Relaxed structures: P63/m Ti3Se4(10-10) on P63/mmc MoS2(0001)

3 cells of Ti3Se4(10-10) on 12 of MoS2(0001), with [1-210] along [1-210]; the film is strained by +2.7% and −3.4% in the plane and +0.1% along its normal. The learned potential PET-MAD placed the film on the substrate, for up to three pairs of terminations. DFT then relaxed up to 6 Å on each side of the interface, with the rest of the substrate held and the rest of the film rigid, and the same atoms of each slab alone.

The strained slab of P63/m Ti3Se4(10-10) alone (48 Se and 36 Ti atoms), relaxed in r2SCAN+rVV10:
84
Lattice="-4.7622 -8.2483 0 9.5243 -5.4989 0 0 0 32" pbc="T T F"
Se 5.823 -11.167 7.016
Se 2.641 -9.346 7.018
Se -0.53 -7.507 7.017
Ti 4.361 -10.032 8.589
Ti 1.187 -8.201 8.589
Ti -1.987 -6.366 8.589
Se 3.348 -11.79 10.006
Se 0.172 -9.957 10.007
Se -3.002 -8.123 10.006
Se 6.441 -10.095 10.231
Se 3.267 -8.262 10.23
Se 0.093 -6.429 10.23
Se 8.183 -7.081 10.41
Se 5.008 -5.248 10.409
Se 1.833 -3.415 10.41
Ti 5.732 -7.66 10.65
Ti 2.557 -5.827 10.65
Ti -0.619 -3.995 10.65
Ti 4.57 -13.34 11.632
Ti 1.395 -11.507 11.632
Ti -1.78 -9.674 11.632
Ti 4.272 -10.186 11.777
Ti 1.097 -8.353 11.777
Ti -2.077 -6.519 11.777
Ti 7.882 -7.603 12.924
Ti 4.708 -5.77 12.924
Ti 1.534 -3.937 12.924
Se 5.41 -8.219 13.069
Se 2.235 -6.386 13.069
Se 7.212 -5.1 13.139
Se -0.939 -4.553 13.069
Se 4.037 -3.267 13.139
Se 0.862 -1.434 13.139
Se 5.493 -11.733 13.397
Se 2.318 -9.9 13.397
Se -0.856 -8.067 13.397
Ti 9.17 -5.38 14.841
Ti 5.996 -3.547 14.841
Ti 2.821 -1.714 14.841
Se 7.947 -7.495 15.56
Se 4.772 -5.662 15.56
Se 1.597 -3.829 15.56
Se 3.305 -11.873 16.36
Se 0.13 -10.04 16.36
Se -3.045 -8.207 16.36
Ti 6.847 -5.744 17.08
Ti 3.673 -3.911 17.08
Ti 0.498 -2.078 17.08
Se 5.761 -7.628 18.527
Se 2.586 -5.795 18.527
Se -0.589 -3.962 18.527
Se 8.797 -6.026 18.789
Se 5.622 -4.193 18.789
Se 2.447 -2.36 18.789
Ti 3.352 -11.795 19.031
Se 5.834 -11.168 18.979
Ti 0.177 -9.962 19.031
Se 2.66 -9.336 18.979
Ti -2.998 -8.129 19.031
Se -0.515 -7.503 18.979
Ti 6.991 -9.163 20.178
Ti 3.816 -7.33 20.178
Ti 0.641 -5.497 20.178
Ti 6.667 -6.051 20.306
Ti 3.492 -4.219 20.306
Ti 0.317 -2.386 20.306
Ti 5.515 -11.72 21.317
Ti 2.341 -9.887 21.317
Ti -0.834 -8.054 21.317
Se 3.065 -12.297 21.56
Se -0.11 -10.464 21.56
Se -3.285 -8.631 21.56
Se 4.811 -9.277 21.81
Se 1.636 -7.444 21.81
Se -1.539 -5.611 21.81
Se 7.917 -7.555 21.952
Se 4.742 -5.722 21.952
Se 1.567 -3.889 21.952
Ti 6.919 -9.284 23.412
Ti 3.744 -7.451 23.412
Ti 0.569 -5.618 23.412
Se 5.44 -8.178 25.003
Se 2.266 -6.345 25.003
Se -0.909 -4.512 25.003
